Relaxed point defects in BaAu4Zn6 (P-6m2)

Each is one defect in a periodic cell, named by the atoms that it adds and removes. Nearby atoms may have rearranged, and its site needn't be the most stable one. Unless it was free, the lattice is the bulk crystal's, which may come from another functional.

One Ba vacancy (Au24Ba5Zn36), relaxed in r2SCAN:
65
Lattice="3.6891 -6.3898 8.7178 -7.3783 0 8.7178 0 0 -26.1534" pbc="T T T"
Au 0.027 -2.581 -19.616
Zn -2.301 -1.348 -19.636
Zn 1.481 -3.485 -17.435
Au -3.583 -2.19 -17.414
Ba -0.011 -0.01 -17.411
Zn -5.672 -0.998 -16.248
Au 1.497 -5.097 -15.264
Au 0.034 -2.565 -15.248
Zn -2.397 -1.377 -15.167
Ba -7.332 -0.035 -13.172
Zn 0.017 -5.858 -13.077
Zn -1.367 -3.459 -13.078
Zn 1.459 -3.457 -13.059
Ba 0.004 -0.013 -13.064
Au -3.676 -2.23 -12.98
Au -1.464 -5.099 -10.865
Au 1.474 -5.125 -10.904
Au -0.014 -2.569 -10.89
Zn -5.047 -1.355 -10.906
Zn -2.331 -1.315 -10.884
Zn -3.703 -3.844 -10.589
Zn 0.009 -5.914 -8.73
Zn 1.318 -3.503 -8.697
Zn -1.461 -3.416 -8.718
Au -3.698 -1.994 -8.688
Zn -3.677 -3.75 -6.688
Au -1.465 -5.087 -6.574
Au 1.428 -5.15 -6.506
Au -0.011 -2.556 -6.528
Zn -5.031 -1.31 -6.48
Zn -2.317 -1.307 -6.5
Zn -1.368 -3.491 -4.367
Zn 1.44 -3.429 -4.374
Au -3.629 -2.163 -4.355
Zn 0.01 -5.959 -4.347
Au -1.459 -5.117 -2.195
Au 1.493 -5.068 -2.187
Zn -3.682 -3.725 -2.21
Au 0.025 -2.568 -2.184
Zn -5.042 -1.378 -2.213
Zn -2.246 -1.338 -1.994
Zn -1.451 -3.406 -0.053
Zn -0.007 -5.771 0.013
Zn 1.427 -3.424 0.002
Au -3.798 -2.197 0.003
Zn -2.303 -1.288 2.009
Au -0.064 -2.569 2.134
Au -1.495 -5.069 2.194
Au 1.462 -5.072 2.192
Zn -3.749 -3.696 2.231
Zn -5.062 -1.33 2.21
Zn 0.024 -5.918 4.356
Zn 1.394 -3.463 4.353
Zn -1.406 -3.43 4.365
Au -3.676 -2.078 4.366
Au -1.434 -5.14 6.53
Zn -3.635 -3.691 6.502
Au 1.459 -5.144 6.571
Zn -5.091 -1.303 6.702
Ba -3.677 -6.364 8.724
Zn -1.319 -3.497 8.716
Zn 0.058 -5.941 8.752
Au -1.46 -5.098 10.906
Zn -3.744 -3.642 10.955
Ba -3.68 -6.37 13.153

One Au vacancy (Au23Ba6Zn36), relaxed in r2SCAN:
65
Lattice="3.6891 -6.3898 8.7178 -7.3783 0 8.7178 0 0 -26.1534" pbc="T T T"
Au -0.028 -2.544 -19.599
Zn -2.351 -1.322 -19.607
Zn 1.415 -3.379 -17.466
Au 1.538 -4.996 -15.261
Au 0.067 -2.538 -15.252
Zn -5.046 -1.402 -15.283
Zn -2.34 -1.692 -15.249
Zn 0.01 -5.858 -13.123
Zn -1.455 -3.437 -13.125
Zn 1.445 -3.403 -13.06
Au -3.749 -2.095 -13.064
Au -1.514 -5.07 -10.973
Au -0.065 -2.522 -10.988
Au 1.426 -5.093 -10.913
Zn -3.737 -3.687 -10.93
Zn -2.38 -1.305 -10.915
Zn -5.079 -1.327 -10.8
Zn -0.105 -5.918 -8.84
Zn 1.352 -3.376 -8.832
Ba -3.671 -6.361 -8.717
Zn -1.331 -3.497 -8.668
Au -3.605 -2.19 -8.714
Ba 0.011 -0.031 -8.729
Ba 3.577 -6.341 -8.649
Au -1.249 -5.21 -6.541
Zn -3.526 -3.739 -6.534
Au 0.199 -2.703 -6.535
Zn -2.214 -1.467 -6.543
Zn -4.975 -1.387 -6.538
Ba 3.591 -6.317 -4.428
Zn -1.326 -3.488 -4.409
Au -3.595 -2.173 -4.363
Ba -0.016 -0.03 -4.359
Ba -3.657 -6.384 -4.347
Zn -0.09 -5.873 -4.245
Zn 1.384 -3.34 -4.237
Zn -5.08 -1.328 -2.277
Au 1.435 -5.078 -2.163
Zn -3.749 -3.677 -2.162
Au -1.538 -5.073 -2.089
Au -0.056 -2.543 -2.104
Zn -2.365 -1.31 -2.147
Zn -0.02 -5.94 -0.017
Zn 1.389 -3.47 0.046
Zn -1.44 -3.411 0.048
Au -3.749 -2.095 -0.012
Au -1.458 -5.179 2.176
Au 1.406 -5.224 2.184
Zn -3.394 -3.517 2.172
Au -0.018 -2.573 2.181
Zn -4.998 -1.318 2.206
Zn -2.301 -1.176 2.174
Zn 1.38 -3.47 4.345
Zn -0.056 -5.926 4.389
Zn -1.385 -3.435 4.355
Au -3.67 -2.115 4.372
Au -1.5 -5.094 6.523
Au 1.438 -5.09 6.538
Zn -3.719 -3.693 6.531
Zn -5.077 -1.329 6.538
Zn 0.006 -5.85 8.732
Zn -1.407 -3.473 8.721
Au -3.692 -2.154 8.704
Au -1.47 -5.088 10.896
Zn -3.821 -3.809 10.903

One Zn vacancy (Au24Ba6Zn35), relaxed in r2SCAN:
65
Lattice="3.6891 -6.3898 8.7178 -7.3783 0 8.7178 0 0 -26.1534" pbc="T T T"
Au 0.025 -2.566 -19.608
Zn -2.304 -1.355 -19.599
Zn 1.419 -3.443 -17.416
Au 1.42 -5.102 -15.257
Au -0.079 -2.648 -15.254
Zn -5.006 -1.264 -15.266
Zn -2.323 -1.349 -15.266
Zn -0.002 -5.897 -13.058
Zn -1.421 -3.478 -13.069
Zn 1.408 -3.475 -13.078
Au -3.688 -2.125 -13.093
Zn -2.3 -1.332 -10.951
Au -1.462 -5.119 -10.896
Au 1.476 -5.129 -10.857
Zn -3.683 -3.708 -10.925
Au 0.01 -2.58 -10.904
Zn -5.029 -1.34 -10.916
Au -3.668 -2.122 -8.756
Ba -3.691 -6.356 -8.714
Zn 0.008 -5.895 -8.692
Zn -1.399 -3.458 -8.737
Zn 1.405 -3.456 -8.696
Ba -0.03 -0.009 -8.718
Ba -7.286 -0.052 -8.646
Au 1.474 -5.111 -6.538
Au -1.518 -5.042 -6.537
Zn -3.877 -3.539 -6.546
Au -0.081 -2.554 -6.54
Zn -2.562 -1.263 -6.531
Ba -3.697 -6.359 -4.359
Zn 0.007 -5.879 -4.381
Zn 1.42 -3.449 -4.385
Ba -7.287 -0.054 -4.431
Ba -0.03 -0.015 -4.363
Zn -1.394 -3.45 -4.34
Au -3.685 -2.152 -4.321
Au -1.45 -5.109 -2.173
Au 1.49 -5.104 -2.22
Au 0.013 -2.564 -2.181
Zn -5.043 -1.365 -2.161
Zn -2.319 -1.346 -2.151
Zn -3.686 -3.732 -2.126
Zn 0.024 -5.872 0.001
Zn -1.388 -3.42 -0.008
Zn 1.416 -3.439 -0.019
Au -3.693 -2.133 0.016
Au 1.439 -5.068 2.181
Au -1.436 -4.997 2.177
Zn -3.683 -3.704 2.189
Au 0.042 -2.47 2.174
Zn -5.098 -1.423 2.189
Zn -2.341 -1.324 2.182
Zn 0.002 -5.897 4.34
Zn -1.381 -3.427 4.377
Zn 1.407 -3.428 4.355
Au -3.675 -2.132 4.363
Au -1.455 -5.129 6.531
Au 1.465 -5.106 6.538
Zn -3.668 -3.717 6.522
Zn -5.039 -1.351 6.538
Zn -0.017 -5.894 8.722
Zn -1.412 -3.48 8.699
Au -3.68 -2.142 8.714
Au -1.529 -5.191 10.902
Zn -3.713 -3.701 10.895
